Relaxed structures from a DFT study of these cases:
- Hf on In's site with added H near the interface of amorphous HfO2 on amorphous In2O3
- Hf on In's site near the interface of amorphous HfO2 on amorphous In2O3

They can include metastable forms and reference structures, such as a clean host or a free molecule. Learned potentials proposed many of the starting structures, and made any amorphous part.

A periodic cell (Hf41In51O158, charge +2, net moment 1 μB), relaxed in r2SCAN:
250
Lattice="11 0 0 0 11 0 0 0 26.2338" pbc="T T T"
O 10.866 9.468 0.022
Hf 7.702 8.13 0.202
Hf 5.571 5.46 0.332
O 9.509 7.153 0.301
O 5.831 9.47 0.262
O 10.961 4.54 0.445
In 1.829 5.609 0.481
In 9.781 0.192 0.613
O 1.058 0.778 0.562
O 3.877 6.422 0.571
O 7.711 0.87 0.73
O 2.692 3.632 0.985
O 2.703 9.555 1.188
In 0.737 2.801 1.275
In 5.738 0.336 1.393
In 4.359 8.285 1.398
O 3.778 1.234 1.591
O 6.48 7.2 1.66
O 8.628 9.359 1.671
O 9.885 1.947 1.866
In 10.642 8.356 1.9
In 7.922 2.87 2.035
O 5.572 4.592 2.116
O 1.448 7.166 2.09
In 2.119 0.144 2.457
O 6.103 2.007 2.647
In 4.181 3.042 2.694
O 1.06 5.042 2.872
O 8.239 4.736 3.022
O 0.196 10.189 3.07
O 1.377 2.032 3.219
O 5.609 10.16 3.238
O 4.251 7.525 3.403
In 7.467 9.168 3.35
In 6.488 5.938 3.454
In 10.118 5.387 3.591
O 10.009 7.498 3.749
In 10.299 1.451 3.89
In 2.445 6.463 3.864
O 8.262 2.019 4.101
O 3.499 4.503 4.166
O 7.155 7.567 4.53
O 2.66 10.582 4.503
In 6.341 0.957 4.573
O 10.464 3.482 4.64
In 1.582 3.637 4.645
O 4.342 2 4.651
In 4.236 9.082 4.856
O 7.878 10.433 4.946
In 0.778 9.602 5.046
O 2.239 8.071 5.303
O 6.415 5.004 5.416
In 8.29 3.603 5.5
O 1.31 5.592 5.591
O 10.706 0.496 5.677
O 9.245 5.5 5.673
In 8.944 7.53 5.683
In 4.798 3.708 5.821
In 3.188 0.882 6.138
O 6.688 2.388 6.227
O 5.09 10.7 6.175
O 1.813 2.564 6.414
O 10.351 8.909 6.478
O 4.622 7.918 6.638
In 8.987 10.583 6.657
In 10.78 4.953 7.018
In 2.635 6.749 7.029
In 6.013 6.33 7.145
O 4.182 5.197 7.235
O 7.561 7.875 7.236
O 9.639 3.116 7.381
In 0.328 1.588 7.53
O 4.196 2.34 7.475
O 1.87 10.899 7.604
In 5.987 1.356 7.874
In 5.722 9.325 7.877
O 1.578 5.034 8.149
O 7.399 10.757 8.088
O 10.114 6.489 8.29
O 10.117 0.099 8.397
In 2.967 3.618 8.553
O 7.284 5.158 8.61
O 1.719 7.711 8.616
In 0.368 9.268 8.584
O 4.691 10.941 9.009
In 8.304 7.131 9.091
O 5.855 7.637 9.148
In 8.691 3.466 9.312
O 1.497 2.176 9.356
In 2.645 0.352 9.599
O 6.619 2.361 9.606
In 0.71 6.064 9.729
O 9.553 8.836 9.708
O 10.43 4.364 9.954
In 8.613 10.788 9.989
O 4.035 4.258 10.182
In 6.029 4.443 10.178
O 1.335 9.99 10.444
O 9.318 1.794 10.612
O 6.612 9.884 10.779
In 5.567 0.749 10.862
In 0.339 2.892 11.08
O 7.839 7.318 11.192
Hf 5.721 7.968 11.162
O 3.601 1.139 11.326
O 7.813 4.248 11.293
O 3.7 7.532 11.295
O 1.667 4.776 11.505
O 0.484 7.179 11.453
O 5.745 5.95 11.702
In 9.681 8.265 11.819
In 2.004 8.628 11.865
In 3.649 5.43 11.981
O 9 10.275 12.051
In 8.269 2.56 12.412
O 6.751 1.119 12.463
O 0.962 1.609 12.722
O 10.218 3.691 12.848
In 7.698 5.795 12.768
In 3.049 2.242 13.033
In 0.234 5.513 12.956
O 4.463 3.717 13.094
O 5.808 8.684 13.127
In 10.495 0.008 13.296
O 0.188 9.057 13.29
In 7.212 10.239 13.297
O 9.491 6.78 13.367
O 3.11 9.105 13.552
O 9.27 1.572 14
O 7.206 3.499 14.136
O 3.943 6.114 14.124
O 1.591 3.962 14.201
O 3.66 1.033 14.599
Hf 0.122 2.671 14.596
O 6.689 6.03 14.558
Hf 4.501 8.117 14.727
O 8.73 9.302 14.678
Hf 5.395 4.323 14.808
O 0.763 6.456 14.751
In 2.243 10.463 14.843
O 0.496 0.567 15.119
Hf 10.445 8.059 15.139
O 6.899 0.378 15.151
Hf 2.42 5.526 15.521
Hf 7.946 2.233 15.608
O 9.681 3.66 15.634
O 1.204 8.851 15.72
O 6.177 8.446 15.799
O 3.587 3.878 15.914
O 3.867 9.773 16.076
Hf 4.928 0.644 16.201
O 5.904 2.634 16.238
O 9.219 6.552 16.246
O 3.346 7.206 16.316
Hf 7.147 6.858 16.435
Hf 8.084 10.097 16.497
O 9.142 0.855 16.585
O 0.895 2.471 16.59
O 5.701 5.378 16.697
O 10.044 9.379 16.894
Hf 9.398 4.763 17.282
Hf 0.094 0.789 17.397
O 1.742 5.083 17.371
Hf 2.268 8.537 17.393
O 8.042 3.256 17.461
O 6.25 10.733 17.478
O 3.664 1.193 17.625
Hf 2.57 3.145 17.647
O 7.82 8.383 17.751
O 1.527 10.434 17.861
Hf 6.245 4.011 18
O 0.659 7.503 18.137
O 7.652 5.638 18.239
O 4.399 3.471 18.548
O 10.608 4.465 18.786
Hf 9.914 8.629 18.812
O 8.484 10.384 18.813
O 1.495 1.69 18.942
O 10.081 1.56 19.039
Hf 6.568 9.678 19.122
O 3.168 9.052 19.202
Hf 2.923 0.165 19.369
Hf 1.207 5.838 19.374
O 5.836 7.842 19.379
O 2.128 3.904 19.639
O 3.147 6.277 19.582
O 9.062 7.196 19.904
O 4.962 10.725 19.905
Hf 0.235 2.934 20.129
O 6.143 4.469 20.083
Hf 7.148 6.402 20.214
O 10.504 9.893 20.252
Hf 8.943 0.594 20.428
Hf 4.09 3.677 20.52
Hf 4.029 7.68 20.516
O 7.207 1.79 20.597
O 0.516 7.413 20.667
O 3.672 1.709 20.775
O 7.186 10.229 21.059
O 0.282 4.906 21.193
O 1.934 10.746 21.207
O 9.584 2.48 21.345
O 8.432 5.131 21.294
Hf 5.621 0.775 21.526
O 5.481 6.646 21.516
Hf 0.849 9.095 21.736
Hf 7.457 3.482 21.829
Hf 9.904 6.525 21.841
O 1.092 2.461 21.993
O 3.196 4.713 21.997
O 7.807 7.581 22.003
O 5.377 2.851 22.148
O 2.793 8.063 22.061
O 9.327 0.108 22.375
O 10.02 8.512 22.654
O 4.26 10.921 22.733
Hf 2.467 1.046 22.819
Hf 8.05 9.544 22.882
Hf 1.319 4.43 23.014
O 6.47 4.768 23.214
O 0.655 6.441 23.227
Hf 10.238 1.767 23.279
Hf 6.483 6.788 23.377
O 6.791 0.309 23.523
O 8.225 2.779 23.52
Hf 4.454 4.372 23.613
O 6.165 8.817 23.651
O 0.812 0.57 23.812
O 3.011 2.792 23.82
O 1.162 9.008 23.84
O 9.218 6.261 23.916
O 10.778 3.627 24.03
O 4.56 6.411 23.982
Hf 2.631 7.293 24.008
O 2.492 5.202 24.53
Hf 5.031 10.292 24.528
Hf 10.474 7.843 24.694
O 8.588 9.002 24.808
O 3.133 0.385 24.887
O 9.363 1.112 25.021
O 3.535 8.879 24.95
Hf 7.431 1.753 25.085
In 9.39 4.701 25.312
O 6.88 6.546 25.431
O 4.974 3.867 25.52
O 5.482 1.115 25.578
O 1.284 7.348 25.637
Hf 1.787 10.037 25.573
In 3.567 2.209 25.863
O 7.821 3.589 26.191

A periodic cell (Hf41In51O158, net moment 1 μB), relaxed in r2SCAN:
250
Lattice="11 0 0 0 11 0 0 0 26.2338" pbc="T T T"
O 10.88 9.493 0
Hf 7.716 8.144 0.213
O 5.842 9.471 0.241
Hf 5.571 5.494 0.323
O 9.524 7.147 0.254
O 10.996 4.58 0.395
O 3.886 6.468 0.516
In 9.841 0.241 0.632
O 1.067 0.835 0.562
In 1.805 5.708 0.583
O 7.735 0.873 0.737
O 2.721 3.688 0.986
O 2.794 9.678 1.107
In 5.734 0.345 1.387
In 0.763 2.92 1.414
In 4.326 8.301 1.425
O 3.783 1.276 1.586
O 6.497 7.189 1.634
O 8.664 9.338 1.663
O 9.904 1.998 1.884
In 10.719 8.331 1.898
In 7.928 2.874 2.041
O 5.576 4.612 2.095
O 1.508 7.254 2.083
In 2.126 0.152 2.449
O 6.101 2.022 2.633
In 4.19 3.07 2.696
O 1.003 4.755 2.892
O 8.24 4.722 3.054
O 0.191 10.195 3.054
O 5.622 10.154 3.209
O 1.368 1.955 3.284
In 7.495 9.18 3.343
O 4.265 7.481 3.396
In 6.47 5.948 3.455
In 10.145 5.35 3.618
O 10.02 7.473 3.747
In 2.361 6.436 3.788
In 10.288 1.429 3.914
O 8.248 1.983 4.083
O 3.499 4.505 4.171
O 7.144 7.579 4.517
O 2.674 10.549 4.492
In 6.334 0.943 4.566
O 4.345 1.983 4.646
In 1.574 3.601 4.657
O 10.424 3.426 4.777
In 4.23 9.035 4.848
In 0.778 9.573 5.023
O 7.876 10.422 4.961
O 2.236 8.04 5.283
O 6.398 4.997 5.41
In 8.277 3.588 5.481
O 1.275 5.585 5.561
O 10.717 0.465 5.695
O 9.21 5.499 5.674
In 8.938 7.529 5.666
In 4.785 3.695 5.818
In 3.194 0.854 6.131
O 6.69 2.378 6.225
O 5.091 10.671 6.168
O 1.84 2.55 6.437
O 10.358 8.889 6.486
O 4.613 7.89 6.643
In 8.995 10.563 6.67
In 10.758 4.921 6.981
In 2.614 6.723 6.993
In 6.008 6.311 7.133
O 4.167 5.176 7.246
O 7.547 7.87 7.227
O 9.644 3.098 7.445
In 0.328 1.586 7.532
O 4.21 2.316 7.484
O 1.88 10.888 7.622
In 6.007 1.35 7.882
In 5.72 9.315 7.852
O 1.548 5.005 8.137
O 7.409 10.742 8.115
O 10.092 6.448 8.283
O 10.131 0.089 8.414
In 2.967 3.61 8.536
O 7.274 5.162 8.623
O 1.717 7.69 8.605
In 0.392 9.273 8.568
O 4.709 10.926 9.03
In 8.297 7.133 9.08
O 5.865 7.66 9.168
In 8.707 3.483 9.336
O 1.499 2.175 9.373
In 2.659 0.353 9.604
O 6.624 2.355 9.626
In 0.691 6.067 9.701
O 9.565 8.821 9.708
In 8.634 10.789 9.99
O 10.408 4.407 10.062
O 4.029 4.244 10.186
In 6.025 4.431 10.175
O 1.341 9.99 10.455
O 9.338 1.797 10.64
In 5.576 0.76 10.869
O 6.615 9.888 10.867
In 0.352 2.886 11.087
O 7.841 7.32 11.201
Hf 5.726 7.965 11.167
O 7.801 4.243 11.316
O 3.706 7.525 11.306
O 3.605 1.127 11.35
O 1.685 4.749 11.538
O 0.501 7.166 11.453
O 5.746 5.945 11.708
In 9.694 8.256 11.807
In 2.013 8.622 11.857
In 3.655 5.421 11.976
O 9.016 10.269 12.054
In 8.278 2.557 12.423
O 6.747 1.133 12.487
O 0.966 1.599 12.737
In 7.699 5.801 12.765
O 10.225 3.681 12.884
In 0.233 5.505 12.939
In 3.052 2.248 13.037
O 4.478 3.713 13.106
O 5.81 8.655 13.158
In 10.512 0.011 13.277
O 0.187 9.05 13.299
In 7.208 10.23 13.267
O 9.499 6.777 13.367
O 3.109 9.095 13.557
O 9.272 1.558 14.012
O 3.952 6.104 14.133
O 7.214 3.495 14.158
O 1.607 3.938 14.22
O 3.66 1.03 14.606
Hf 0.126 2.661 14.603
O 6.701 6.024 14.565
O 0.768 6.442 14.744
Hf 4.501 8.104 14.728
O 8.714 9.271 14.685
Hf 5.404 4.319 14.813
In 2.243 10.457 14.839
O 0.494 0.554 15.127
Hf 10.45 8.05 15.13
O 6.9 0.364 15.151
Hf 2.422 5.514 15.518
Hf 7.948 2.22 15.612
O 9.687 3.645 15.65
O 1.21 8.841 15.72
O 6.158 8.43 15.829
O 3.599 3.874 15.923
O 3.862 9.768 16.081
Hf 4.931 0.637 16.199
O 5.906 2.621 16.246
O 9.228 6.543 16.246
O 3.344 7.193 16.323
Hf 7.153 6.853 16.438
Hf 8.088 10.088 16.491
O 9.144 0.846 16.59
O 0.903 2.457 16.597
O 5.706 5.374 16.703
O 10.054 9.382 16.89
Hf 9.399 4.758 17.284
Hf 0.096 0.778 17.399
O 1.738 5.071 17.363
Hf 2.277 8.533 17.391
O 8.042 3.247 17.468
O 6.254 10.729 17.478
O 3.669 1.186 17.626
Hf 2.575 3.139 17.649
O 7.836 8.381 17.745
O 1.53 10.429 17.866
Hf 6.249 4.006 18.004
O 0.663 7.498 18.124
O 7.657 5.633 18.238
O 4.407 3.46 18.549
O 10.611 4.465 18.782
Hf 9.927 8.629 18.809
O 8.491 10.384 18.809
O 1.503 1.686 18.948
O 10.088 1.566 19.034
Hf 6.577 9.679 19.121
O 3.177 9.057 19.197
Hf 2.932 0.163 19.375
Hf 1.21 5.838 19.369
O 5.842 7.843 19.362
O 2.137 3.906 19.63
O 3.147 6.294 19.555
O 9.064 7.201 19.893
O 4.972 10.722 19.909
Hf 0.245 2.937 20.131
O 6.144 4.472 20.079
Hf 7.152 6.407 20.214
O 10.514 9.904 20.239
Hf 8.949 0.601 20.423
Hf 4.103 3.667 20.524
Hf 4.035 7.68 20.51
O 7.213 1.797 20.584
O 0.515 7.422 20.645
O 3.675 1.705 20.775
O 7.199 10.237 21.049
O 0.295 4.914 21.178
O 1.937 10.753 21.204
O 9.589 2.487 21.336
O 8.442 5.132 21.278
Hf 5.637 0.772 21.539
O 5.488 6.657 21.502
Hf 0.859 9.098 21.729
Hf 7.461 3.486 21.825
Hf 9.908 6.531 21.836
O 1.101 2.47 21.984
O 3.207 4.722 21.971
O 7.81 7.59 21.984
O 2.792 8.062 22.043
O 5.384 2.848 22.142
O 9.336 0.119 22.366
O 10.021 8.524 22.632
O 4.263 10.925 22.723
Hf 2.48 1.063 22.82
Hf 8.055 9.556 22.878
Hf 1.327 4.444 23.018
O 6.471 4.782 23.185
O 0.653 6.455 23.206
Hf 10.238 1.783 23.284
Hf 6.504 6.801 23.379
O 6.792 0.317 23.501
O 8.216 2.765 23.504
Hf 4.45 4.4 23.612
O 6.165 8.831 23.62
O 0.821 0.595 23.814
O 3.003 2.821 23.807
O 1.165 9.034 23.816
O 9.21 6.279 23.882
O 10.758 3.655 23.995
O 4.578 6.435 23.966
Hf 2.636 7.309 24.01
O 2.513 5.227 24.496
Hf 5.039 10.3 24.532
Hf 10.48 7.871 24.682
O 8.584 9.006 24.791
O 3.147 0.43 24.861
O 3.535 8.914 24.904
O 9.37 1.113 25.014
Hf 7.444 1.769 25.104
In 9.407 4.757 25.326
O 6.901 6.552 25.414
O 4.99 3.885 25.502
O 5.496 1.128 25.574
O 1.286 7.368 25.602
Hf 1.791 10.089 25.559
In 3.551 2.244 25.874
O 7.851 3.593 26.177

A periodic cell (Hf41In51O158, charge +1), relaxed in r2SCAN:
250
Lattice="11 0 0 0 11 0 0 0 26.2338" pbc="T T T"
O 10.876 9.499 0.012
Hf 7.715 8.145 0.214
Hf 5.596 5.472 0.33
O 9.523 7.158 0.269
O 5.831 9.468 0.267
O 10.987 4.582 0.407
In 1.811 5.698 0.549
O 3.904 6.441 0.525
In 9.832 0.243 0.632
O 1.06 0.838 0.575
O 7.725 0.886 0.748
O 2.716 3.684 0.997
O 2.782 9.675 1.118
In 5.724 0.343 1.396
In 0.757 2.92 1.418
In 4.306 8.287 1.399
O 3.776 1.274 1.597
O 6.523 7.175 1.65
O 8.66 9.351 1.67
O 9.902 1.996 1.897
In 10.719 8.323 1.891
In 7.919 2.856 2.045
O 5.582 4.601 2.112
O 1.505 7.234 2.072
In 2.118 0.151 2.452
O 6.091 2.014 2.654
In 4.184 3.067 2.7
O 0.991 4.743 2.907
O 8.223 4.676 3.136
O 0.196 10.18 3.068
O 5.624 10.161 3.239
O 1.363 1.95 3.298
In 7.491 9.168 3.338
O 4.264 7.483 3.385
In 6.452 5.954 3.465
In 10.143 5.348 3.627
O 10.007 7.465 3.744
In 2.359 6.426 3.776
In 10.29 1.424 3.921
O 8.248 1.945 4.088
O 3.491 4.507 4.175
O 7.137 7.578 4.527
O 2.675 10.545 4.505
In 6.33 0.93 4.573
O 4.331 1.988 4.656
In 1.566 3.597 4.664
O 10.415 3.42 4.796
In 4.233 9.035 4.838
In 0.781 9.565 5.027
O 7.873 10.392 4.974
O 2.237 8.03 5.272
In 8.252 3.604 5.424
O 6.378 5.013 5.423
O 1.261 5.583 5.561
O 10.72 0.457 5.699
O 9.203 5.497 5.687
In 8.931 7.526 5.668
In 4.777 3.7 5.82
In 3.189 0.858 6.135
O 6.684 2.39 6.213
O 5.094 10.686 6.176
O 1.831 2.548 6.446
O 10.359 8.88 6.482
O 4.613 7.905 6.634
In 8.999 10.558 6.667
In 10.745 4.903 6.987
In 2.599 6.716 6.983
In 5.994 6.32 7.15
O 4.154 5.185 7.242
O 7.551 7.868 7.235
In 0.321 1.579 7.538
O 4.205 2.324 7.484
O 9.647 3.079 7.457
O 1.878 10.887 7.62
In 6.001 1.352 7.866
In 5.723 9.318 7.855
O 1.54 4.998 8.132
O 7.407 10.751 8.097
O 10.094 6.44 8.285
O 10.127 0.075 8.412
In 2.956 3.607 8.538
O 7.265 5.155 8.621
O 1.71 7.682 8.593
In 0.385 9.261 8.575
O 4.702 10.93 9.014
In 8.302 7.118 9.081
O 5.844 7.646 9.149
In 8.698 3.471 9.336
O 1.494 2.167 9.372
In 2.655 0.348 9.602
O 6.62 2.348 9.611
In 0.694 6.053 9.706
O 9.562 8.815 9.704
O 10.405 4.391 10.047
In 8.623 10.777 9.99
O 4.023 4.243 10.178
In 6.018 4.423 10.177
O 1.347 9.975 10.442
O 9.325 1.784 10.63
O 6.622 9.879 10.803
In 5.575 0.744 10.858
In 0.343 2.88 11.089
O 7.836 7.31 11.188
Hf 5.723 7.961 11.156
O 3.608 1.129 11.334
O 7.796 4.231 11.304
O 3.701 7.524 11.299
O 0.493 7.164 11.444
O 1.677 4.754 11.521
O 5.742 5.943 11.696
In 9.687 8.25 11.809
In 2.005 8.616 11.866
In 3.649 5.422 11.976
O 9.007 10.262 12.051
In 8.272 2.549 12.421
O 6.748 1.115 12.47
O 0.964 1.595 12.73
In 7.694 5.79 12.762
O 10.219 3.678 12.871
In 0.23 5.502 12.941
In 3.05 2.243 13.032
O 4.471 3.713 13.094
O 5.808 8.672 13.13
O 0.189 9.045 13.288
In 7.212 10.23 13.288
In 10.494 10.996 13.3
O 9.491 6.771 13.359
O 3.111 9.104 13.551
O 9.269 1.558 14.008
O 7.209 3.494 14.144
O 3.946 6.109 14.122
O 1.597 3.946 14.207
O 3.661 1.033 14.599
Hf 0.123 2.662 14.6
O 6.69 6.027 14.555
O 0.764 6.449 14.738
Hf 4.5 8.111 14.722
O 8.732 9.295 14.678
Hf 5.398 4.32 14.809
In 2.245 10.463 14.842
O 6.9 0.371 15.15
O 0.494 0.558 15.123
Hf 10.45 8.052 15.137
Hf 2.419 5.52 15.515
Hf 7.946 2.227 15.613
O 9.682 3.649 15.641
O 1.208 8.847 15.715
O 6.172 8.442 15.799
O 3.593 3.879 15.914
O 3.867 9.771 16.076
Hf 4.929 0.642 16.2
O 5.905 2.629 16.24
O 9.221 6.548 16.239
O 3.345 7.202 16.312
Hf 7.149 6.859 16.434
Hf 8.088 10.094 16.497
O 9.143 0.853 16.59
O 0.9 2.464 16.592
O 5.703 5.378 16.696
O 10.049 9.377 16.892
Hf 9.396 4.762 17.281
Hf 0.095 0.789 17.405
O 1.737 5.078 17.361
Hf 2.274 8.538 17.39
O 8.04 3.253 17.465
O 6.253 10.736 17.478
O 3.665 1.193 17.623
Hf 2.571 3.146 17.649
O 7.823 8.386 17.742
O 1.527 10.434 17.861
Hf 6.246 4.014 18.003
O 0.662 7.503 18.119
O 7.654 5.64 18.235
O 4.402 3.47 18.546
O 10.607 4.471 18.78
Hf 9.928 8.634 18.817
O 8.489 10.386 18.812
O 1.498 1.694 18.945
O 10.082 1.573 19.038
Hf 6.573 9.685 19.124
O 3.173 9.064 19.194
Hf 2.927 0.17 19.374
Hf 1.206 5.844 19.368
O 5.837 7.851 19.364
O 2.131 3.912 19.631
O 3.143 6.299 19.556
O 9.054 7.212 19.897
O 4.967 10.73 19.909
Hf 0.238 2.944 20.134
O 6.14 4.478 20.078
Hf 7.146 6.412 20.214
O 10.511 9.915 20.243
Hf 8.944 0.607 20.428
Hf 4.097 3.678 20.523
Hf 4.029 7.687 20.506
O 7.209 1.804 20.592
O 0.503 7.433 20.639
O 3.674 1.714 20.774
O 7.193 10.245 21.055
O 0.288 4.92 21.18
O 1.935 10.761 21.206
O 9.584 2.494 21.344
O 8.435 5.14 21.284
Hf 5.628 0.783 21.536
O 5.481 6.663 21.501
Hf 0.854 9.107 21.728
Hf 7.456 3.495 21.832
Hf 9.903 6.538 21.837
O 1.095 2.475 21.987
O 3.2 4.727 21.978
O 7.803 7.595 21.994
O 2.786 8.075 22.039
O 5.377 2.859 22.145
O 9.33 0.125 22.373
O 10.017 8.53 22.636
O 4.261 10.935 22.731
Hf 2.473 1.069 22.822
Hf 8.051 9.561 22.883
Hf 1.323 4.45 23.017
O 6.465 4.79 23.195
O 0.658 6.465 23.202
Hf 10.234 1.788 23.288
Hf 6.485 6.81 23.377
O 6.79 0.329 23.516
O 8.213 2.785 23.52
Hf 4.445 4.402 23.614
O 6.163 8.841 23.634
O 0.815 0.602 23.823
O 2.999 2.825 23.814
O 1.161 9.043 23.817
O 9.222 6.282 23.895
O 10.761 3.658 24.003
O 4.561 6.441 23.956
Hf 2.628 7.316 24.001
O 2.501 5.231 24.509
Hf 5.031 10.309 24.535
Hf 10.476 7.875 24.682
O 8.586 9.014 24.799
O 3.14 0.432 24.869
O 3.531 8.914 24.917
O 9.36 1.125 25.024
Hf 7.433 1.773 25.103
In 9.403 4.745 25.322
O 6.891 6.564 25.415
O 4.987 3.881 25.507
O 5.488 1.126 25.589
O 1.285 7.38 25.604
Hf 1.785 10.09 25.559
In 3.544 2.244 25.878
O 7.831 3.614 26.199

A periodic cell (Hf41In51O158, charge +3), relaxed in r2SCAN:
250
Lattice="11 0 0 0 11 0 0 0 26.2338" pbc="T T T"
O 7.766 3.71 0.013
O 10.866 9.506 0.005
Hf 7.712 8.116 0.242
Hf 5.792 5.351 0.347
O 9.549 7.153 0.266
O 5.797 9.388 0.346
O 10.99 4.583 0.459
In 1.884 5.63 0.472
O 4.039 6.289 0.469
O 1.038 0.851 0.574
In 9.797 0.234 0.654
O 7.708 0.91 0.756
O 2.724 3.647 0.996
O 2.73 9.718 1.085
In 4.09 8.19 1.233
In 5.723 0.276 1.44
In 0.76 2.893 1.406
O 3.796 1.257 1.626
O 6.733 6.957 1.609
O 8.669 9.369 1.665
In 10.825 8.284 1.836
O 9.902 1.986 1.936
O 1.692 7.231 1.98
In 7.913 2.838 2.072
O 5.657 4.501 2.145
In 2.127 0.158 2.461
O 6.129 1.933 2.704
In 4.242 3.021 2.736
O 1.051 4.759 2.934
O 0.263 10.124 3.052
O 8.242 4.635 3.216
O 1.374 1.948 3.303
O 4.365 7.425 3.27
In 7.557 9.216 3.362
O 5.671 10.175 3.371
In 6.412 5.977 3.461
In 10.175 5.329 3.589
In 2.431 6.376 3.727
O 10.128 7.443 3.701
In 10.326 1.457 3.972
O 8.294 1.947 4.141
O 3.571 4.485 4.194
O 7.208 7.589 4.508
O 2.757 10.536 4.527
In 6.398 0.944 4.641
O 4.396 1.98 4.718
In 1.646 3.577 4.66
In 4.285 8.996 4.72
O 10.48 3.455 4.858
In 0.848 9.524 4.991
O 7.948 10.392 5.028
O 2.308 7.99 5.192
In 8.248 3.683 5.363
O 6.381 5.066 5.42
O 1.399 5.557 5.59
In 9.004 7.555 5.6
O 10.82 0.44 5.711
O 9.251 5.533 5.701
In 4.83 3.695 5.885
In 3.271 0.837 6.172
O 6.74 2.466 6.254
O 1.918 2.525 6.442
O 5.222 10.796 6.378
O 4.682 7.96 6.521
O 10.429 8.857 6.472
In 9.1 10.555 6.694
In 10.853 4.858 6.906
In 2.703 6.703 6.952
In 6.047 6.412 7.074
O 7.581 7.986 7.237
O 4.273 5.19 7.349
O 9.796 3.084 7.534
In 0.425 1.583 7.553
O 4.268 2.303 7.562
O 2.024 10.862 7.693
In 6.095 1.339 7.892
In 5.788 9.347 7.886
O 1.629 4.941 8.159
O 10.252 6.399 8.224
O 7.539 10.785 8.191
O 10.276 0.048 8.414
In 3.031 3.575 8.607
O 7.429 5.364 8.567
O 1.833 7.651 8.572
In 0.581 9.277 8.554
In 8.534 7.223 8.918
O 5.521 7.627 9.077
In 8.813 3.556 9.335
O 4.91 0.05 9.352
O 1.558 2.136 9.397
O 6.731 2.588 9.481
In 2.771 0.329 9.685
In 0.788 6.046 9.676
O 9.771 8.799 9.704
In 6.12 4.665 9.987
In 8.808 10.837 9.97
O 10.442 4.476 10.215
O 4.262 3.898 10.302
O 1.475 9.921 10.464
O 9.418 1.828 10.592
O 7.078 9.226 10.567
In 5.346 1.65 10.895
O 7.639 7.876 10.896
In 0.397 2.826 11.093
Hf 5.449 7.878 11.084
O 7.778 4.256 11.29
O 3.527 7.309 11.328
O 0.494 7.099 11.441
O 3.453 1.254 11.479
O 1.742 4.623 11.538
O 5.812 5.989 11.654
In 9.722 8.267 11.787
In 1.957 8.558 11.937
In 3.682 5.254 12.017
O 8.997 10.266 12.02
O 6.859 1.002 12.082
In 8.321 2.527 12.351
O 0.843 1.539 12.796
In 0.155 5.461 12.833
O 10.179 3.649 12.9
In 7.609 5.54 12.962
O 5.702 8.769 12.954
O 4.522 3.594 13.125
O 9.313 6.701 13.122
In 2.881 2.313 13.202
In 7.15 10.246 13.249
O 0.155 8.981 13.296
In 10.372 10.913 13.447
O 3.09 9.041 13.585
O 9.18 1.553 14.007
O 7.208 3.594 14.101
O 3.862 6.034 14.085
O 1.569 3.879 14.205
O 3.596 1.014 14.638
Hf 0.05 2.627 14.617
O 6.455 6.123 14.564
O 8.783 9.386 14.609
O 0.635 6.388 14.677
Hf 4.516 8.061 14.695
Hf 5.303 4.32 14.881
In 2.22 10.434 14.858
O 6.842 0.391 15.063
O 0.447 0.523 15.178
Hf 10.427 8.054 15.176
Hf 2.323 5.524 15.492
Hf 7.904 2.237 15.606
O 9.617 3.643 15.636
O 6.229 8.52 15.674
O 1.186 8.809 15.711
O 3.529 3.892 15.907
O 3.858 9.734 16.081
Hf 4.885 0.623 16.209
O 5.867 2.637 16.197
O 9.102 6.53 16.154
O 3.325 7.184 16.252
Hf 7.087 6.889 16.474
Hf 8.044 10.085 16.469
O 9.09 0.856 16.572
O 0.851 2.469 16.596
O 5.665 5.377 16.744
O 9.98 9.309 16.876
Hf 9.339 4.763 17.279
O 1.677 5.078 17.334
Hf 0.058 0.802 17.432
Hf 2.28 8.526 17.395
O 7.997 3.248 17.465
O 6.259 10.773 17.458
O 3.618 1.19 17.613
Hf 2.524 3.148 17.664
O 7.733 8.405 17.711
O 1.466 10.41 17.862
Hf 6.223 4.013 18.045
O 0.636 7.495 18.069
O 7.636 5.649 18.244
O 4.371 3.455 18.54
O 10.561 4.485 18.765
O 8.492 10.375 18.809
O 1.46 1.698 18.944
Hf 9.956 8.652 18.863
O 10.034 1.604 19.041
Hf 6.561 9.709 19.126
O 3.17 9.098 19.167
Hf 1.164 5.855 19.346
O 5.808 7.879 19.341
Hf 2.901 0.181 19.385
O 3.086 6.362 19.475
O 2.101 3.93 19.615
O 8.991 7.277 19.894
O 4.956 10.761 19.898
Hf 0.196 2.964 20.142
O 6.103 4.49 20.083
Hf 7.113 6.436 20.229
O 10.507 9.967 20.258
Hf 8.92 0.617 20.443
Hf 4.077 3.67 20.527
Hf 3.996 7.705 20.477
O 7.19 1.823 20.599
O 0.432 7.48 20.569
O 3.64 1.716 20.786
O 7.182 10.258 21.058
O 0.258 4.937 21.16
O 1.917 10.772 21.207
O 8.419 5.152 21.256
O 9.559 2.507 21.364
Hf 5.617 0.793 21.546
O 5.443 6.693 21.462
Hf 0.834 9.121 21.728
Hf 7.44 3.515 21.847
Hf 9.876 6.552 21.837
O 1.072 2.49 21.981
O 3.18 4.739 21.953
O 7.777 7.588 22.016
O 2.749 8.108 21.999
O 5.358 2.865 22.144
O 9.308 0.144 22.393
O 9.995 8.54 22.626
O 4.247 10.937 22.737
Hf 2.462 1.091 22.818
Hf 8.042 9.57 22.904
Hf 1.307 4.458 22.996
O 0.694 6.499 23.127
O 6.428 4.83 23.159
Hf 10.211 1.809 23.311
Hf 6.401 6.852 23.365
O 6.774 0.363 23.534
O 8.19 2.828 23.55
Hf 4.42 4.416 23.614
O 6.138 8.881 23.628
O 0.803 0.623 23.839
O 2.985 2.84 23.8
O 1.143 9.065 23.814
O 9.29 6.272 23.896
O 4.487 6.474 23.869
O 10.762 3.675 24.018
Hf 2.586 7.332 23.965
O 2.483 5.23 24.501
Hf 5.004 10.315 24.544
Hf 10.464 7.884 24.679
O 8.577 9.008 24.802
O 3.135 0.46 24.856
O 3.5 8.912 24.95
O 9.334 1.165 25.052
Hf 7.396 1.789 25.112
In 9.42 4.768 25.357
O 6.888 6.585 25.352
O 5.038 3.826 25.462
Hf 1.738 10.16 25.527
O 5.481 1.075 25.635
O 1.263 7.338 25.585
In 3.574 2.244 25.884
